Relaxed structures: P63/mmc Ti(0001) on P63/mmc InSe(0001)

13 cells of Ti(0001) on 7 of InSe(0001), with [2-750] along [5-4-10]; the film is strained by +0.8% and +0.8% in the plane and −0.4% along its normal. The learned potential PET-MAD placed the film on the substrate, for up to three pairs of terminations. DFT then relaxed up to 6 Å on each side of the interface, with the rest of the substrate held and the rest of the film rigid, and the same atoms of each slab alone.

The interface (In42Se42Ti65), relaxed in r2SCAN+rVV10:
149
Lattice="-2.0128 10.4589 0 -8.0513 -6.9726 0 0 0 48" pbc="T T F"
Se -8.045 -4.643 7.188
Se -6.032 -1.156 7.188
Se -2.006 -1.156 7.188
Se -8.045 2.33 7.188
Se -4.019 2.33 7.188
Se -6.032 5.816 7.188
Se -2.006 5.816 7.188
In -8.045 -2.317 8.457
In -4.02 -2.317 8.457
In -6.033 1.17 8.457
In -2.007 1.17 8.457
In -8.045 4.656 8.457
In -4.02 4.656 8.457
In -2.007 8.142 8.457
In -8.051 -2.324 11.255
In -4.026 -2.324 11.255
In -6.038 1.162 11.255
In -2.013 1.162 11.255
In -8.051 4.648 11.255
In -4.026 4.648 11.255
In -2.013 8.135 11.255
Se -8.051 -4.648 12.523
Se -6.038 -1.162 12.523
Se -2.013 -1.162 12.523
Se -8.051 2.324 12.523
Se -4.026 2.324 12.523
Se -6.038 5.811 12.523
Se -2.013 5.811 12.523
Se -8.051 -2.324 15.652
Se -4.026 -2.324 15.652
Se -6.038 1.162 15.652
Se -2.013 1.162 15.652
Se -8.051 4.648 15.652
Se -4.026 4.648 15.652
Se -2.013 8.135 15.652
In -8.051 -4.648 16.919
In -6.038 -1.162 16.919
In -2.013 -1.162 16.919
In -8.051 2.324 16.919
In -4.026 2.324 16.919
In -6.038 5.811 16.919
In -2.013 5.811 16.919
In -8.051 -4.648 19.71
In -6.038 -1.162 19.71
In -2.013 -1.162 19.71
In -8.051 2.324 19.71
In -4.026 2.324 19.71
In -6.038 5.811 19.71
In -2.013 5.811 19.71
Se -8.051 -2.324 20.978
Se -4.026 -2.324 20.978
Se -6.038 1.162 20.978
Se -2.013 1.162 20.978
Se -8.051 4.648 20.978
Se -4.026 4.648 20.978
Se -2.013 8.135 20.978
Se -8.051 -4.648 24.107
Se -6.038 -1.162 24.107
Se -2.013 -1.162 24.107
Se -8.051 2.324 24.107
Se -4.026 2.324 24.107
Se -6.038 5.811 24.107
Se -2.013 5.811 24.107
In -8.067 -2.341 25.427
In -4.03 -2.298 25.409
In -2.006 1.184 25.376
In -4.06 4.686 25.404
In -2.009 8.112 25.368
In -6.035 1.204 25.467
In -8.043 4.636 25.493
In -3.649 0.182 27.624
In -6.491 6.131 27.567
In -6.684 -0.81 27.69
In -0.645 2.678 27.674
In -4.383 3.116 27.837
In -2.144 8.669 28.151
In -7.474 -6.258 29.432
Se -6.471 4.15 29.685
Se -6.241 -2.931 29.839
Se -8.475 0.151 29.787
Se -2.548 4.17 29.829
Se -4.072 7.273 29.845
Se -5.283 0.766 30.095
Se -2.202 0.351 30.185
Ti -6.231 6.184 31.473
Ti -8.503 -1.669 31.568
Ti -4.917 3.267 31.564
Ti -1.968 2.745 31.741
Ti -1.851 8.129 31.673
Ti -7.102 -4.272 31.845
Ti -2.661 -1.803 31.806
Ti -5.476 -1.521 31.75
Ti -7.01 0.941 31.805
Ti -7.89 3.672 31.835
Ti -3.391 5.661 31.762
Ti -0.57 0.332 32.058
Ti -3.771 0.789 32.068
Ti -5.536 -3.457 33.909
Ti -6.948 -0.848 33.946
Ti -3.451 3.855 33.911
Ti -6.263 4.414 33.857
Ti -1.684 6.42 33.883
Ti -4.72 6.742 33.927
Ti -8.595 -3.172 33.952
Ti -5.378 1.705 34.015
Ti -8.301 1.935 33.969
Ti -3.046 9.024 34.043
Ti -7.238 -5.817 34.142
Ti -3.992 -1.05 34.086
Ti -2.139 1.347 34.126
Ti -7.198 -4.187 36.293
Ti -2.553 -2.042 36.293
Ti -5.495 -1.774 36.293
Ti -8.436 -1.505 36.293
Ti -0.85 0.372 36.293
Ti -3.791 0.64 36.293
Ti -6.733 0.908 36.293
Ti -2.088 3.054 36.293
Ti -5.03 3.322 36.293
Ti -7.972 3.59 36.293
Ti -3.327 5.735 36.293
Ti -6.269 6.004 36.293
Ti -1.624 8.149 36.293
Ti -7.353 -5.886 38.642
Ti -5.65 -3.473 38.642
Ti -8.592 -3.205 38.642
Ti -3.947 -1.059 38.642
Ti -6.889 -0.791 38.642
Ti -2.244 1.355 38.642
Ti -5.185 1.623 38.642
Ti -8.127 1.891 38.642
Ti -3.482 4.036 38.642
Ti -6.424 4.304 38.642
Ti -1.779 6.45 38.642
Ti -4.721 6.718 38.642
Ti -3.018 9.132 38.642
Ti -7.209 -4.185 40.801
Ti -2.564 -2.04 40.801
Ti -5.506 -1.772 40.801
Ti -8.447 -1.503 40.801
Ti -0.861 0.374 40.801
Ti -3.803 0.642 40.801
Ti -6.744 0.91 40.801
Ti -2.099 3.055 40.801
Ti -5.041 3.324 40.801
Ti -7.983 3.592 40.801
Ti -3.338 5.737 40.801
Ti -6.28 6.005 40.801
Ti -1.635 8.151 40.801

The strained slab of P63/mmc Ti(0001) alone (Ti65), relaxed in r2SCAN+rVV10:
65
Lattice="-2.0128 10.4589 0 -8.0513 -6.9726 0 0 0 22.4" pbc="T T F"
Ti -7.149 -4.198 6.718
Ti -2.503 -2.05 6.721
Ti -5.446 -1.783 6.723
Ti -8.388 -1.516 6.723
Ti -0.802 0.361 6.721
Ti -3.743 0.627 6.718
Ti -6.684 0.898 6.72
Ti -2.039 3.044 6.723
Ti -4.981 3.312 6.721
Ti -7.923 3.58 6.722
Ti -3.278 5.726 6.717
Ti -6.221 5.991 6.722
Ti -1.575 8.138 6.722
Ti -7.303 -5.896 8.857
Ti -5.601 -3.485 8.857
Ti -8.539 -3.218 8.858
Ti -3.896 -1.071 8.86
Ti -6.838 -0.802 8.858
Ti -2.196 1.341 8.856
Ti -5.134 1.611 8.855
Ti -8.077 1.878 8.858
Ti -3.432 4.026 8.858
Ti -6.373 4.291 8.86
Ti -1.731 6.438 8.858
Ti -4.671 6.706 8.854
Ti -2.966 9.12 8.859
Ti -7.152 -4.21 11.206
Ti -2.507 -2.064 11.206
Ti -5.449 -1.796 11.206
Ti -8.391 -1.528 11.206
Ti -0.804 0.349 11.206
Ti -3.746 0.618 11.206
Ti -6.688 0.886 11.206
Ti -2.043 3.031 11.206
Ti -4.985 3.299 11.206
Ti -7.926 3.567 11.206
Ti -3.282 5.713 11.206
Ti -6.223 5.981 11.206
Ti -1.578 8.127 11.206
Ti -7.308 -5.909 13.554
Ti -5.604 -3.495 13.554
Ti -8.546 -3.227 13.554
Ti -3.901 -1.082 13.554
Ti -6.843 -0.813 13.554
Ti -2.198 1.332 13.554
Ti -5.14 1.6 13.554
Ti -8.082 1.868 13.554
Ti -3.437 4.014 13.554
Ti -6.379 4.282 13.554
Ti -1.734 6.427 13.554
Ti -4.676 6.696 13.554
Ti -2.972 9.109 13.554
Ti -7.163 -4.208 15.714
Ti -2.518 -2.062 15.714
Ti -5.46 -1.794 15.714
Ti -8.402 -1.526 15.714
Ti -0.815 0.351 15.714
Ti -3.757 0.619 15.714
Ti -6.699 0.888 15.714
Ti -2.054 3.033 15.714
Ti -4.996 3.301 15.714
Ti -7.938 3.569 15.714
Ti -3.293 5.715 15.714
Ti -6.234 5.983 15.714
Ti -1.589 8.128 15.714
